Relaxed surfaces of Mn3Ta2O8 (I41/a)

Miller indices refer to the conventional cell with roughly a = 11.2 Å, c = 9.8 Å. A slab's termination, or an adsorbate's site, needn't be the most stable one. Unless it was free, the lattice is the bulk crystal's, which may come from another functional.

A (121) slab (36 Mn, 96 O and 24 Ta atoms), relaxed in r2SCAN+U with the first 80 atoms held:
156
Lattice="9.365 0 0 1.6273 14.8684 0 0 0 30.179" pbc="T T F"
O 4.025 7.802 11.697
Ta 4.09 2.4 11.828
Mn 0.687 3.725 11.861
Mn 6.938 4.92 11.939
O 7.314 9.845 11.936
O 3.322 0.418 11.961
O 10.219 8.901 12.001
O 0.241 1.192 12.175
O 9.57 11.639 12.191
Mn 3.631 5.714 12.286
Mn 6.25 8.148 12.428
O 2.535 3.314 12.533
O 3.313 10.796 12.503
Ta 9.888 6.998 12.593
Ta 8.842 10.098 13.1
O 6.052 6.3 13.19
O 6.83 13.782 13.159
Mn 3.115 8.948 13.265
Mn 5.734 11.382 13.407
O 7.497 1.036 13.518
O 9.16 5.457 13.502
O 4.416 1.81 13.732
O 8.511 8.196 13.692
O 2.051 7.251 13.757
Mn 2.427 12.176 13.754
Mn 8.678 13.371 13.832
Ta 5.275 14.696 13.865
O 5.34 9.294 13.996
O 4.384 12.994 14.073
O 10.672 13.796 14.149
O 7.768 11.225 14.245
Ta 9.364 0.835 14.262
O 1.924 0.738 14.393
O 9.468 2.846 14.421
O 6.915 4.046 14.378
O 3.921 5.08 14.378
Mn 6.21 2.183 14.529
O 10.329 10.216 14.462
Mn 2.578 3.422 14.593
Ta 5.704 5.56 14.946
Ta 8.819 4.474 15.233
Mn 2.58 6.612 15.586
Mn 8.313 7.851 15.65
O 5.822 14.686 15.717
O 1.238 4.953 15.801
O 7.608 5.987 15.801
O 5.056 7.188 15.758
O 3.235 9.295 15.786
Ta 5.159 9.199 15.918
O 8.383 13.676 15.934
O 5.479 11.106 16.03
O 2.402 11.908 16.106
O 9.184 0.739 16.183
Ta 1.511 10.206 16.314
Mn 7.473 11.531 16.347
O 3.107 2.782 16.422
O 10.108 8.223 16.447
Mn 4.358 12.726 16.425
O 6.012 1.838 16.487
O 5.364 4.576 16.677
O 7.026 8.998 16.661
Mn 10.417 13.52 16.772
Mn 2.043 1.085 16.914
O 8.472 3.733 16.989
O 9.32 11.12 17.02
Ta 7.309 14.803 17.079
Ta 4.635 3.036 17.586
O 2.624 6.719 17.646
O 3.473 14.106 17.676
Mn 8.274 1.885 17.751
Mn 1.528 4.32 17.893
O 4.918 8.841 18.004
O 6.581 13.263 17.988
O 7.21 0.188 18.243
O 4.305 1.133 18.178
Mn 7.586 5.113 18.24
O 1.836 9.616 18.218
Mn 4.472 6.308 18.318
Ta 1.068 7.633 18.351
O 1.133 2.231 18.482
O 0.36 2.545 7.584
O 3.318 3.662 7.829
Mn 9.184 0.59 8.181
Ta 1.982 2.666 8.624
O 9.186 6.223 8.552
O 10.277 13.622 8.747
O 1.736 0.765 8.997
Mn 8.394 3.635 8.995
O 2.351 8.105 9.108
O 5.887 7.676 9.171
Mn 4.808 4.3 9.264
Mn 1.716 5.92 9.275
O 8.29 8.788 9.343
O 6.844 5.049 9.369
Ta 7.729 6.901 9.436
O 8.064 1.595 9.577
O 3.777 5.996 9.654
O 1.043 3.865 9.784
Ta 4.084 7.901 9.81
Mn 10.226 9.246 9.867
O 4.387 9.927 9.89
O 1.77 11.078 9.891
O 8.116 12.077 9.904
Mn 7.043 10.341 9.972
O 3.428 2.436 10.078
Ta 9.911 12.676 10.262
Ta 3.583 11.468 10.792
Mn 1.597 0.194 10.938
O 5.302 12.243 11.034
O 2.553 13.123 11.055
Mn 6.98 13.577 11.11
O 8.166 6.763 11.272
O 9.172 14.221 11.257
Ta 7.719 1.394 11.419
O 5.822 1.524 11.373
O 1.561 5.996 11.398
O 8.071 3.325 11.579
O 4.965 4.148 11.612
O 9.559 5.885 18.567
O 6.452 6.708 18.601
O 3.598 4.037 18.781
O 8.701 8.507 18.805
Ta 6.804 8.64 18.76
O 6.358 3.271 18.907
O 6.98 10.681 18.923
Mn 9.17 11.329 19.069
O 4.233 11.779 19.125
O 1.483 12.659 19.144
Mn 3.561 9.84 19.241
Ta 3.203 13.434 19.387
Ta 6.239 12.227 19.917
O 1.731 7.598 20.102
Mn 9.109 14.563 20.207
O 0.77 0.106 20.289
Mn 4.298 0.788 20.312
O 8.034 12.827 20.276
O 5.015 13.824 20.288
Ta 1.075 2.132 20.369
O 4.115 6.169 20.395
O 1.381 4.037 20.527
O 6.46 8.439 20.603
Ta 6.795 3.133 20.743
O 6.234 1.246 20.836
O 7.679 4.985 20.81
Mn 3.443 4.114 20.905
Mn 9.717 5.734 20.914
O 8.636 2.357 21.007
O 2.807 1.928 21.071
Mn 6.129 6.399 21.184
O 3.423 9.269 21.182
O 5.873 11.281 21.432
O 5.337 3.811 21.627
Ta 3.177 7.368 21.555
Mn 5.34 9.444 21.998
O 1.841 6.371 22.35
O 4.799 7.489 22.595

A (211) slab (36 Mn, 96 O and 24 Ta atoms), relaxed in r2SCAN+U:
156
Lattice="9.365 0 0 -1.6273 14.8684 0 0 0 29.9911" pbc="T T F"
Mn 2.768 12.665 8.225
O 7.799 3.636 8.288
O 1.3 9.297 8.359
O 4.737 13.256 8.458
O 1.968 14.354 8.646
O 1.119 2.789 8.702
Mn 6.557 0.32 8.872
Mn 2.827 3.701 8.922
O 4.826 4.064 9.25
Mn 6.721 5.005 9.151
O 7.755 8.846 9.182
Mn 3.11 9.165 9.246
O 3.447 11.204 9.326
O 8.296 0.981 9.473
Ta 8.884 2.888 9.582
O 2.418 5.456 9.773
Ta 0.2 9.339 9.826
O 4.704 8.189 9.938
Ta 5.173 12.115 10.014
O 5.229 1.196 10.059
Ta 3.33 0.39 10.242
O 0.146 11.224 10.241
O 1.478 0.124 10.379
O 0.426 7.413 10.375
O 5.966 10.482 10.431
O 6.706 13.236 10.363
O -0.07 4.561 10.543
Mn 4.232 6.236 10.458
O 6.664 6.554 10.541
Ta 6.543 8.545 10.642
O 3.13 2.347 10.657
O 6.981 3.389 10.852
Ta 5.141 3.059 10.955
O 1.934 9.449 11.006
Ta 1.163 5.909 11.136
Ta 9.033 -0.001 11.18
Mn 2.138 11.497 11.17
O 4.232 12.566 11.52
O -0.049 1.966 11.55
O 8.188 9.253 11.616
O 4.706 4.693 11.844
O 2.12 14.262 11.778
Mn -0.964 11.522 11.945
O 2.77 6.763 11.998
Mn 1.75 2.597 12.165
Mn 7.187 5.327 12.182
O 7.445 0.269 12.272
Mn 3.231 8.656 12.424
O 5.811 8.558 12.583
O -1.124 13.888 12.629
O 5.12 2.172 12.744
O 1.606 4.508 12.726
Mn 4.043 14.316 12.709
O -0.199 6.32 12.799
O 0.961 11.752 12.947
Mn -0.276 8.328 13.138
Mn 7.7 2.054 13.238
O 3.429 10.535 13.248
Mn 3.533 5.475 13.408
Mn 5.33 11.151 13.396
Mn 0.823 13.907 13.369
O 8.11 3.976 13.531
O 7.352 11.339 13.663
O 2.551 1.717 13.792
O 6.282 6.143 13.886
O 1.497 8.815 13.991
Ta 0.243 4.938 14.202
O 5.014 13.048 14.263
Ta 1.885 10.789 14.357
O 4.017 7.743 14.532
Ta 5.956 7.908 14.471
Mn 7.088 13.811 14.469
Ta 4.484 2.216 14.593
O 4.846 0.213 14.668
O 8.973 1.159 14.69
O 7.843 8.637 14.746
O 4.124 4.123 14.78
O 1.754 6.151 14.832
O 5.728 9.938 15.248
O 2.452 12.424 15.161
O 0.081 14.451 15.213
O 6.225 2.547 15.302
O 0.987 3.493 15.324
Ta 1.348 1.49 15.399
Mn 6.483 4.763 15.523
Ta 7.615 10.667 15.523
O 0.189 10.832 15.46
Ta 2.321 7.786 15.636
O 8.557 5.526 15.729
Ta 3.963 13.637 15.791
O 2.71 9.76 16.002
O 7.289 12.432 16.107
O 3.282 1.989 16.2
O 6.219 7.237 16.33
O 5.461 14.599 16.462
Mn 3.382 4.669 16.623
Mn 8.241 7.423 16.598
Mn 0.672 13.101 16.584
O 0.777 8.04 16.745
Mn 7.498 1.652 16.755
Mn 4.481 10.247 16.856
O 3.245 6.824 17.046
O 0.711 1.535 17.248
O 4.405 12.256 17.194
Mn 0.162 4.259 17.284
O 2.599 14.068 17.266
O 5.329 4.687 17.363
O 7.76 10.018 17.41
Mn 0.975 9.92 17.568
O 7.752 3.438 17.72
Mn 4.082 1.11 17.827
Mn 6.383 13.249 17.81
Mn 5.17 7.054 18.048
O 1.436 11.813 17.995
O -0.501 13.882 18.149
O 2.085 4.314 18.214
O 5.882 1.741 18.442
O 5.382 9.323 18.377
O -0.028 6.01 18.471
Ta 6.165 3.708 18.812
Mn 2.068 7.079 18.823
Ta 3.042 12.666 18.857
Ta 0.691 0.648 19.037
O 2.272 9.128 18.986
O 8.216 0.317 19.14
O 2.703 1.36 19.335
Ta 7.027 10.031 19.351
O 6.907 12.022 19.452
Mn -0.027 12.34 19.535
O 4.275 14.015 19.45
O 4.354 3.583 19.612
O 6.863 5.34 19.628
O 7.604 8.093 19.563
O 3.78 11.163 19.618
Ta 2.502 3.318 19.749
O 4.06 7.352 19.752
O 0.603 2.511 19.933
Ta 8.397 6.46 19.978
O -0.499 10.387 20.056
Ta 4.005 9.237 20.167
O 1.787 13.12 20.219
Ta 6.313 0.82 20.411
O 6.902 2.726 20.519
O 0.759 7.371 20.664
Mn 1.095 9.41 20.746
O -0.621 14.512 20.743
O 5.816 9.73 20.811
Mn 6.849 13.572 20.842
Mn 3.006 0.007 21.071
Mn 8.641 3.386 21.12
O 4.714 0.918 21.291
O 2.237 4.222 21.346
O -0.532 5.319 21.533
O 2.905 9.279 21.633
O 7.399 0.072 21.705
Mn 1.437 5.911 21.767

A (101) slab (24 Mn, 64 O and 16 Ta atoms), relaxed in r2SCAN+U:
104
Lattice="9.365 0 0 -2.5793 9.0029 0 0 0 29.474" pbc="T T F"
O 5.309 4.689 6.556
O 8.672 0.151 7.816
Mn -1.65 8.007 7.785
O 4.152 6.968 8.026
Ta 5.298 5.556 8.072
O 0.316 8.145 8.11
O 7.167 6.071 8.538
Mn -0.735 4.464 8.609
O 0.319 2.696 8.678
Mn 2.244 3.505 8.782
O 3.286 1.822 8.896
O 1.204 5.28 8.881
Ta 8.733 1.182 9.336
Mn 5.178 2.295 9.428
O 4.506 4.377 9.369
O 7.152 2.339 9.495
Ta 2.997 0.093 9.675
Mn 3.588 7.865 9.688
O 1.074 0.158 9.764
O 4.893 0.28 10.402
O 5.293 8.593 10.54
O -0.725 4.818 10.664
Mn 7.405 6.65 10.671
Ta 1.105 5.609 10.753
O 0.312 7.358 10.793
O 3.027 6.304 10.948
O 2.263 3.905 10.962
O -0.373 1.674 11.426
Mn 7.459 3.229 11.443
Ta 4.159 4.721 11.468
O 4.842 2.888 11.551
O 5.87 5.514 11.573
O 2.826 0.915 11.777
Mn 1.438 2.347 11.95
O -2.116 7.818 12.38
Ta 5.698 8.987 12.436
Ta 4.652 1.034 12.489
O 6.597 1.108 12.591
O 0.878 5.532 12.753
Mn -0.23 7.89 13.151
O 7.833 3.88 13.318
O 3.782 4.943 13.31
O 1.818 8.323 13.278
O 4.823 7.65 13.563
Mn 6.28 5.979 13.734
O 1.366 3.043 13.845
Mn 2.892 6.744 13.906
O 8.898 0.923 14.058
O 4.486 1.928 14.166
Ta -0.002 4.666 14.237
Mn 6.725 2.636 14.545
O -1.099 6.211 14.607
O 2.053 0.102 14.876
Mn 3.46 3.676 14.866
Ta 0.947 1.649 15.252
O 5.848 4.417 15.297
O 1.458 5.429 15.397
Mn 4.845 8.606 15.604
O -0.339 3.295 15.663
Mn 4.008 0.394 15.778
O 2.912 7.716 15.929
O 6.541 1.415 16.166
O 2.524 2.388 16.174
O 5.92 7.009 16.179
Mn -1.4 7.431 16.344
O 0.061 0.781 16.723
O 3.725 5.239 16.891
Ta 5.661 5.289 16.971
Ta 2.043 6.36 17.037
O 0.488 7.518 17.105
Mn -0.49 3.999 17.545
O 7.487 5.431 17.698
O 4.459 0.818 17.927
O 5.478 3.452 17.924
Ta 6.167 1.619 18.011
Mn 2.862 3.113 18.029
O 1.331 4.665 18.041
O 7.294 0.032 18.524
O 8.06 2.431 18.52
Ta -0.148 0.728 18.736
O -1.934 7.983 18.69
O 1.674 1.521 18.811
Mn 0.336 8.684 18.815
O 2.445 6.746 18.94
O 5.426 6.059 19.081
O -0.122 6.173 19.71
Ta 7.317 6.243 19.804
Mn 4.15 7.476 19.787
O 3.163 3.992 19.981
Mn 5.138 4.049 20.048
O 5.824 1.969 20.112
Ta 1.585 5.158 20.137
O -0.25 1.054 20.604
O 7.032 4.514 20.585
Mn 8.072 2.831 20.704
O 0.631 3.641 20.793
O 3.151 0.27 20.939
Mn 1.694 1.882 20.866
Ta 5.021 0.788 21.401
O -1.939 7.194 21.369
O 3.584 8.375 21.448
O 1.647 6.185 21.659
Mn 0.026 7.333 21.693
O 5.009 1.65 22.92
